Relaxed structures from a DFT study of the coincidence interface of tetragonal MoSi2(110) with TiN(001)

They can include metastable forms and reference structures, such as a clean host or a free molecule. Learned potentials proposed many of the starting structures, and made any amorphous part.

A periodic cell (Mo36N48Si72Ti48), relaxed in r2SCAN with the first 42 atoms held:
204
Lattice="9.0347 0 0 -2.2909 11.755 0 0 0 22.8702" pbc="T T T"
Mo 2.753 3.388 1.145
Mo -1.858 11.314 1.145
Si 2.808 0.728 1.217
Si 0.379 2.219 1.217
Mo 7.155 3.436 1.231
Si 0.463 4.779 1.176
Si 2.681 6.054 1.228
Si 7.207 6.079 1.239
Si 2.724 8.623 1.239
Si 7.25 8.648 1.228
Si 0.433 9.923 1.176
Mo 2.775 11.266 1.231
Si 4.943 4.861 1.289
Si 4.988 9.841 1.289
Si 7.232 0.849 1.36
Si 4.99 2.098 1.36
Mo 0.448 7.351 1.391
Mo 4.965 7.351 1.485
N 0.235 2.967 21.401
N 0.354 5.9 21.423
N 3.402 5.889 21.435
N 6.382 5.885 21.397
N 0.542 8.802 21.423
N 3.549 8.817 21.397
N 6.528 8.812 21.435
N 0.661 11.735 21.401
Ti 1.741 4.432 21.472
Ti 4.832 4.366 21.547
Ti 7.868 4.49 21.524
Ti 1.939 7.335 21.475
Ti -1.043 7.367 21.475
Ti 2.062 10.212 21.524
Ti -0.845 10.27 21.472
Ti 5.098 10.336 21.547
N 3.169 2.986 21.628
N 6.285 2.974 21.617
N -2.274 11.716 21.628
N 3.646 11.728 21.617
Ti 4.453 1.367 21.683
Ti 7.769 1.58 21.683
Ti 4.965 7.351 21.747
Ti 1.593 1.473 21.874
Si 6.105 0.143 3.51
Si 1.582 0.162 3.452
Mo 3.839 1.46 3.482
Mo 8.382 1.487 3.482
Si 1.605 2.785 3.452
Si 6.116 2.804 3.51
Si -0.691 4.098 3.463
Si 3.816 4.075 3.461
Mo 1.577 5.363 3.517
Mo 6.102 5.363 3.547
Si -0.675 6.7 3.508
Si 1.57 8.002 3.508
Mo -0.681 9.339 3.517
Mo 3.829 9.339 3.547
Si 1.587 10.604 3.463
Si 6.115 10.627 3.461
Si 3.82 6.702 3.554
Si 6.111 8 3.554
Si 2.73 0.821 5.761
Si 7.257 0.831 5.762
Si 0.456 2.126 5.761
Si 4.965 2.116 5.762
Mo 2.716 3.423 5.759
Mo 7.241 3.422 5.766
Si 0.464 4.742 5.763
Si 4.977 4.745 5.765
Si 2.692 6.034 5.781
Si 7.216 6.041 5.779
Mo 0.448 7.351 5.786
Mo 4.965 7.351 5.797
Si 2.714 8.661 5.779
Si 7.239 8.668 5.781
Si 0.432 9.959 5.763
Si 4.953 9.957 5.765
Mo -1.82 11.279 5.759
Mo 2.689 11.28 5.766
Si 1.589 0.165 8.02
Si 6.106 0.159 8.013
Mo 3.845 1.476 8.027
Mo 8.377 1.47 8.027
Si 1.598 2.782 8.02
Si 6.115 2.788 8.013
Si -0.681 4.084 8.02
Si 3.827 4.076 8.022
Mo 6.102 5.386 8.037
Si -0.667 6.706 8.048
Si 1.563 7.996 8.048
Mo 3.828 9.316 8.037
Si 1.577 10.618 8.02
Si 6.104 10.626 8.022
Mo 1.582 5.386 8.051
Si 3.846 6.705 8.054
Si 6.084 7.997 8.054
Mo -0.686 9.316 8.051
Si 2.742 0.816 10.311
Si 7.264 0.837 10.273
Si 0.445 2.131 10.311
Si 4.957 2.109 10.273
Mo 2.707 3.407 10.309
Mo 7.246 3.407 10.266
Si 0.47 4.743 10.318
Si 4.966 4.757 10.269
Si 7.224 6.046 10.314
Mo 0.448 7.351 10.324
Mo 4.965 7.351 10.3
Si 2.707 8.656 10.314
Si 4.964 9.945 10.269
Si 0.426 9.959 10.318
Mo -1.811 11.295 10.309
Mo 2.685 11.295 10.266
Si 2.689 6.034 10.364
Si 7.241 8.668 10.364
Si 6.145 0.107 12.409
Si 6.076 2.84 12.409
Mo 6.089 5.371 12.418
Mo 3.842 9.331 12.418
Si -0.745 4.135 12.507
Si 3.852 4.076 12.491
Si 1.641 10.567 12.507
Si 6.078 10.626 12.491
Si 1.545 0.236 12.557
Mo 3.921 1.445 12.604
Mo 8.3 1.502 12.604
Si 1.642 2.71 12.557
Mo 1.568 5.311 12.598
Si -0.662 6.715 12.635
Si 3.817 6.766 12.607
Si 6.113 7.936 12.607
Si 1.558 7.987 12.635
Mo -0.672 9.391 12.598
Ti 0.281 3.013 14.844
Ti 0.615 11.689 14.844
Ti 0.052 0.018 15.017
N 4.522 1.422 14.978
N 7.699 1.525 14.978
Ti 3.135 2.929 15.017
Ti 6.366 3.067 15.029
Ti 3.565 11.635 15.029
N 1.789 4.504 15.085
Ti 3.414 5.847 15.081
Ti 6.422 5.983 15.114
Ti 3.508 8.719 15.114
Ti 6.517 8.855 15.081
N -0.893 10.198 15.085
N 1.593 1.473 15.218
N 4.792 4.375 15.209
N 7.857 4.45 15.196
Ti 0.35 5.902 15.226
N -1.08 7.347 15.237
N 1.976 7.354 15.237
Ti 0.546 8.8 15.226
N 2.074 10.252 15.196
N 5.138 10.327 15.209
N 4.965 7.351 15.279
N 2.993 0.007 17.216
N 6.014 0.024 17.217
N 9.029 0.01 17.212
Ti 1.593 1.473 17.193
Ti 4.601 1.477 17.194
Ti 7.62 1.47 17.194
N 0.193 2.939 17.216
N 3.192 2.937 17.212
N 6.207 2.923 17.217
Ti 4.81 4.39 17.241
N 3.381 5.866 17.235
N 6.382 5.868 17.235
N 3.548 8.834 17.235
N 6.55 8.836 17.235
Ti 5.12 10.312 17.241
Ti 1.792 4.398 17.276
Ti 7.788 4.379 17.25
N 0.364 5.88 17.253
Ti -1.077 7.348 17.295
Ti 1.973 7.354 17.295
Ti 4.965 7.351 17.257
N 0.531 8.822 17.253
Ti -0.896 10.304 17.276
Ti 2.143 10.323 17.25
Ti 0.366 5.872 19.345
Ti 0.53 8.83 19.345
Ti 3.013 0.047 19.4
Ti 6.009 0.03 19.406
Ti 9.029 0.025 19.388
N 1.593 1.473 19.392
N 4.602 1.478 19.432
N 7.619 1.469 19.432
Ti 0.174 2.9 19.4
Ti 3.193 2.922 19.388
Ti 6.212 2.916 19.406
N 1.788 4.405 19.388
N 4.793 4.39 19.43
N 7.808 4.4 19.408
Ti 3.416 5.891 19.403
Ti 6.365 5.887 19.393
N 1.961 7.344 19.401
N -1.065 7.358 19.401
N 4.965 7.351 19.41
Ti 3.566 8.815 19.393
Ti 6.515 8.811 19.403
N -0.892 10.297 19.388
N 2.122 10.302 19.408
N 5.137 10.312 19.43

A slab (Mo36N48Si72Ti48), relaxed in r2SCAN with the first 42 atoms held:
204
Lattice="9.0347 0 0 -2.2909 11.755 0 0 0 33.6617" pbc="T T F"
N 0.235 2.967 13.058
Ti 1.741 4.432 13.129
N 0.354 5.9 13.08
N 3.402 5.889 13.091
N 6.382 5.885 13.054
Ti 1.939 7.334 13.131
Ti -1.043 7.367 13.131
N 0.542 8.801 13.08
N 3.549 8.816 13.054
N 6.528 8.812 13.091
Ti -0.845 10.269 13.129
N 0.661 11.734 13.058
Ti 4.832 4.366 13.203
Ti 7.868 4.489 13.181
Ti 2.062 10.212 13.181
Ti 5.098 10.335 13.203
Ti 4.453 1.366 13.34
Ti 7.769 1.58 13.34
N 3.169 2.985 13.285
N 6.285 2.974 13.274
N -2.274 11.716 13.285
N 3.646 11.727 13.274
Ti 4.965 7.35 13.404
Ti 1.593 1.473 13.531
Si 2.808 0.728 15.743
Si 0.379 2.218 15.743
Mo 2.753 3.388 15.672
Si 0.463 4.778 15.702
Si 0.433 9.923 15.702
Mo -1.858 11.313 15.672
Mo 7.155 3.435 15.758
Si 4.943 4.86 15.816
Si 2.681 6.053 15.755
Si 7.207 6.079 15.766
Si 2.724 8.622 15.766
Si 7.25 8.648 15.755
Si 4.988 9.841 15.816
Mo 2.775 11.266 15.758
Si 7.232 0.849 15.886
Si 4.99 2.097 15.886
Mo 0.448 7.35 15.918
Mo 4.965 7.35 16.012
N 1.593 1.473 6.745
N 7.798 4.406 6.749
N -1.057 7.35 6.743
N 1.953 7.351 6.743
N 4.965 7.35 6.712
N 2.133 10.295 6.749
N 4.609 1.474 6.783
N 7.613 1.472 6.783
N 1.776 4.408 6.756
N 4.788 4.406 6.764
N -0.88 10.293 6.756
N 5.143 10.295 6.764
Ti 3.011 0.013 6.932
Ti 0.176 2.933 6.932
Ti 0.358 5.872 6.905
Ti 3.379 5.881 6.911
Ti 6.377 5.872 6.907
Ti 0.538 8.829 6.905
Ti 3.554 8.829 6.907
Ti 6.552 8.819 6.911
Ti 6.025 0.01 6.956
Ti 9.03 0.005 6.951
Ti 3.192 2.941 6.951
Ti 6.197 2.936 6.956
N -0.002 0.009 8.947
N 3.008 0.005 8.92
Ti 1.593 1.473 8.927
N 0.179 2.941 8.92
N 3.189 2.937 8.947
Ti 7.795 4.406 8.932
N 0.358 5.878 8.88
N 3.377 5.88 8.898
N 6.378 5.878 8.894
Ti 1.95 7.344 8.93
Ti -1.054 7.357 8.93
Ti 4.965 7.35 8.886
N 0.538 8.823 8.88
N 3.552 8.822 8.894
N 6.553 8.821 8.898
Ti 2.136 10.295 8.932
N 6.02 0.007 8.957
Ti 4.611 1.474 8.983
Ti 7.611 1.472 8.983
N 6.202 2.939 8.957
Ti 1.783 4.414 8.952
Ti 4.786 4.406 8.966
Ti -0.887 10.287 8.952
Ti 5.145 10.294 8.966
Ti 3.003 0.035 11.029
Ti 0.184 2.911 11.029
Ti 0.355 5.874 10.993
Ti 3.424 5.911 11.031
Ti 6.372 5.892 11.025
N 4.965 7.35 11.049
Ti 0.541 8.827 10.993
Ti 3.559 8.809 11.025
Ti 6.506 8.79 11.031
Ti 0.01 0.029 11.054
Ti 6 0.013 11.09
N 1.593 1.473 11.093
Ti 3.177 2.917 11.054
Ti 6.221 2.933 11.09
N 1.786 4.414 11.067
N 4.79 4.394 11.104
N 7.802 4.409 11.078
N 1.955 7.345 11.05
N -1.059 7.356 11.05
N -0.89 10.287 11.067
N 2.128 10.292 11.078
N 5.14 10.307 11.104
N 4.604 1.479 11.152
N 7.617 1.467 11.152
Si 6.107 0.144 18.041
Si 1.582 0.163 17.982
Mo 3.84 1.459 18.009
Mo 8.381 1.487 18.009
Si 1.605 2.782 17.982
Si 6.115 2.802 18.041
Si -0.691 4.096 17.991
Si 3.816 4.073 17.991
Mo 1.577 5.361 18.04
Si -0.676 6.699 18.036
Si 1.571 8.002 18.036
Mo -0.681 9.34 18.04
Si 1.587 10.605 17.991
Si 6.114 10.627 17.991
Mo 6.102 5.363 18.072
Si 3.818 6.7 18.082
Si 6.112 8.001 18.082
Mo 3.829 9.338 18.072
Si 2.73 0.821 20.296
Si 7.255 0.829 20.297
Si 0.457 2.125 20.296
Si 4.967 2.116 20.297
Mo 2.717 3.421 20.283
Mo 7.239 3.423 20.292
Si 0.462 4.739 20.291
Si 4.976 4.741 20.295
Si 2.692 6.033 20.306
Si 7.217 6.04 20.307
Mo 0.448 7.35 20.302
Mo 4.965 7.35 20.315
Si 2.713 8.661 20.307
Si 7.239 8.668 20.306
Si 0.434 9.962 20.291
Si 4.955 9.96 20.295
Mo -1.821 11.28 20.283
Mo 2.692 11.278 20.292
Si 1.59 0.163 22.558
Si 6.107 0.163 22.559
Mo 3.851 1.473 22.554
Mo 8.371 1.473 22.554
Si 1.597 2.783 22.558
Si 6.114 2.783 22.559
Si -0.681 4.08 22.56
Si 3.835 4.079 22.559
Mo 1.58 5.389 22.557
Mo 6.099 5.388 22.558
Si -0.672 6.701 22.565
Si 3.844 6.7 22.567
Si 1.568 8 22.565
Si 6.087 8.001 22.567
Mo -0.685 9.312 22.557
Mo 3.832 9.312 22.558
Si 1.577 10.621 22.56
Si 6.096 10.622 22.559
Si 2.741 0.829 24.843
Si 7.259 0.829 24.843
Si 0.446 2.117 24.843
Si 4.963 2.116 24.843
Mo 2.716 3.432 24.802
Mo 7.234 3.432 24.803
Si 0.47 4.747 24.846
Si 4.988 4.746 24.844
Si 2.693 6.034 24.846
Si 7.211 6.034 24.845
Mo 0.448 7.35 24.805
Mo 4.965 7.35 24.805
Si 2.72 8.667 24.845
Si 7.238 8.667 24.846
Si 0.425 9.954 24.846
Si 4.943 9.954 24.844
Mo -1.82 11.269 24.802
Mo 2.697 11.269 24.803
Mo 3.852 1.473 26.997
Mo 8.369 1.473 26.997
Mo 1.583 5.39 26.999
Mo 6.099 5.39 26.998
Mo -0.687 9.311 26.999
Mo 3.831 9.311 26.998
Si 1.564 0.152 27.078
Si 6.082 0.151 27.078
Si 1.623 2.794 27.078
Si 6.14 2.794 27.078
Si -0.706 4.068 27.08
Si 3.812 4.069 27.079
Si -0.647 6.714 27.08
Si 3.87 6.713 27.08
Si 1.543 7.987 27.08
Si 6.06 7.987 27.08
Si 1.602 10.633 27.08
Si 6.119 10.632 27.079

A slab (Mo36N48Si72Ti48), relaxed in r2SCAN with the first 42 atoms held:
204
Lattice="9.0347 0 0 -2.2909 11.755 0 0 0 33.825" pbc="T T F"
N 0.235 2.967 15.493
N 0.354 5.901 15.515
N 3.403 5.89 15.526
N 6.382 5.885 15.489
N 0.542 8.802 15.515
N 3.549 8.817 15.489
N 6.529 8.813 15.526
N 0.662 11.735 15.493
Ti 1.742 4.432 15.564
Ti 4.833 4.366 15.638
Ti 7.869 4.49 15.616
Ti 1.939 7.335 15.566
Ti -1.043 7.367 15.566
Ti 2.063 10.212 15.616
Ti -0.845 10.27 15.564
Ti 5.099 10.336 15.638
N 3.17 2.986 15.72
N 6.285 2.974 15.709
N -2.273 11.716 15.72
N 3.646 11.728 15.709
Ti 4.453 1.367 15.775
Ti 7.769 1.58 15.775
Ti 4.966 7.351 15.839
Ti 1.594 1.474 15.966
Mo 2.754 3.389 18.107
Si 0.463 4.779 18.137
Si 0.433 9.923 18.137
Mo -1.857 11.314 18.107
Si 2.809 0.728 18.178
Si 0.379 2.219 18.178
Mo 7.156 3.436 18.193
Si 2.681 6.054 18.19
Si 7.208 6.079 18.201
Si 2.724 8.623 18.201
Si 7.25 8.648 18.19
Mo 2.776 11.266 18.193
Si 7.232 0.849 18.321
Si 4.99 2.098 18.321
Si 4.943 4.861 18.251
Si 4.989 9.841 18.251
Mo 0.448 7.351 18.353
Mo 4.966 7.351 18.447
Mo 6.199 6.001 6.255
Mo 3.733 8.702 6.255
Si 2.515 0.514 6.436
Si 0.673 2.433 6.436
Si 3.116 3.005 6.393
Si 5.84 3.529 6.424
Si -0.362 6.395 6.442
Si 1.259 8.307 6.442
Si 4.091 11.173 6.424
Si -2.219 11.698 6.393
Si 3.607 6.096 6.501
Si 6.325 8.606 6.501
Mo 4.695 1.372 7.177
Mo 7.528 1.576 7.177
Si 7.959 4.242 7.239
Mo 1.542 4.626 7.16
Mo -0.645 10.076 7.16
Si 1.973 10.46 7.239
Ti 6.3 5.933 8.68
Ti 3.631 8.769 8.68
Ti 3.173 2.975 9.109
Ti -2.277 11.727 9.109
Ti 2.954 0.044 9.22
N 4.609 1.466 9.224
N 7.613 1.481 9.224
Ti 0.234 2.903 9.22
Ti 6.112 2.998 9.228
N 1.754 4.461 9.206
N 7.73 4.463 9.162
N -0.857 10.241 9.206
N 2.201 10.24 9.162
Ti 3.82 11.704 9.228
N 1.594 1.474 9.258
N 4.761 4.442 9.296
Ti 0.31 5.949 9.29
Ti 3.373 5.902 9.288
N -1.074 7.348 9.3
N 1.971 7.354 9.3
N 4.966 7.351 9.327
Ti 0.587 8.753 9.29
Ti 6.559 8.8 9.288
N 5.171 10.26 9.296
N 0 -0.001 11.327
N 6.029 0.015 11.341
Ti 4.601 1.482 11.304
Ti 7.622 1.465 11.304
N 3.188 2.948 11.327
N 6.194 2.932 11.341
N 0.168 2.95 11.312
Ti 1.772 4.405 11.3
Ti 7.752 4.402 11.317
N 0.356 5.875 11.327
N 3.366 5.876 11.344
Ti 4.966 7.351 11.313
N 0.541 8.827 11.327
N 6.566 8.826 11.344
Ti -0.875 10.298 11.3
Ti 2.18 10.301 11.317
N 0.729 11.752 11.312
Ti 1.594 1.474 11.352
Ti 4.823 4.443 11.382
N 6.368 5.877 11.389
Ti -1.111 7.3 11.373
Ti 2.008 7.402 11.373
N 3.564 8.825 11.389
Ti 5.109 10.259 11.382
Ti 0.351 5.866 13.434
Ti 0.545 8.837 13.434
Ti 0.002 0.023 13.539
Ti 3.01 0.046 13.455
Ti 6.005 0.018 13.539
N 1.594 1.474 13.516
N 4.601 1.48 13.52
N 7.621 1.467 13.52
Ti 0.178 2.901 13.455
Ti 3.185 2.924 13.539
Ti 6.217 2.929 13.539
N 1.784 4.407 13.46
N 4.792 4.392 13.532
N 7.798 4.406 13.487
Ti 3.423 5.908 13.475
Ti 6.37 5.887 13.505
N 1.957 7.345 13.493
N -1.06 7.357 13.493
N 4.966 7.351 13.502
Ti 3.561 8.815 13.505
Ti 6.508 8.795 13.475
N -0.887 10.296 13.46
N 2.134 10.296 13.487
N 5.14 10.31 13.532
Si 1.582 0.164 20.418
Mo 3.841 1.459 20.442
Mo 8.382 1.488 20.442
Si 1.605 2.783 20.418
Si -0.69 4.097 20.428
Si 3.817 4.074 20.427
Si 1.587 10.606 20.428
Si 6.115 10.628 20.427
Si 6.107 0.145 20.477
Si 6.115 2.802 20.477
Mo 1.577 5.363 20.472
Mo 6.101 5.364 20.504
Si -0.676 6.699 20.473
Si 3.818 6.7 20.518
Si 1.573 8.003 20.473
Si 6.114 8.002 20.518
Mo -0.68 9.339 20.472
Mo 3.83 9.338 20.504
Si 2.727 0.82 22.729
Si 7.252 0.828 22.73
Si 0.461 2.128 22.729
Si 4.971 2.119 22.73
Mo 2.717 3.422 22.713
Mo 7.239 3.425 22.722
Si 0.459 4.738 22.725
Si 4.972 4.74 22.729
Si 2.695 6.035 22.74
Si 7.222 6.042 22.741
Mo 0.448 7.351 22.734
Mo 4.966 7.351 22.747
Si 2.71 8.66 22.741
Si 7.236 8.667 22.74
Si 0.438 9.965 22.725
Si 4.959 9.962 22.729
Mo -1.82 11.28 22.713
Mo 2.693 11.278 22.722
Si 1.582 0.159 25.009
Si 6.099 0.159 25.009
Mo 3.852 1.474 24.969
Mo 8.371 1.473 24.969
Si 1.606 2.788 25.009
Si 6.123 2.788 25.009
Si -0.69 4.075 25.012
Si 3.826 4.074 25.01
Mo 1.58 5.389 24.974
Mo 6.098 5.389 24.976
Si -0.663 6.707 25.018
Si 3.853 6.706 25.02
Si 1.56 7.995 25.018
Si 6.079 7.996 25.02
Mo -0.684 9.313 24.974
Mo 3.833 9.313 24.976
Si 1.587 10.627 25.012
Si 6.105 10.628 25.01
Si 2.758 0.836 27.245
Si 7.276 0.836 27.245
Si 0.43 2.111 27.245
Si 4.947 2.111 27.245
Mo 2.717 3.431 27.165
Mo 7.234 3.43 27.166
Si 0.487 4.753 27.25
Si 5.004 4.752 27.248
Si 7.195 6.026 27.25
Mo 0.448 7.351 27.171
Mo 4.966 7.351 27.171
Si 2.736 8.676 27.25
Si 0.41 9.95 27.25
Si 4.928 9.95 27.248
Mo -1.82 11.272 27.165
Mo 2.697 11.273 27.166
Si 2.677 6.027 27.25
Si 7.254 8.676 27.25
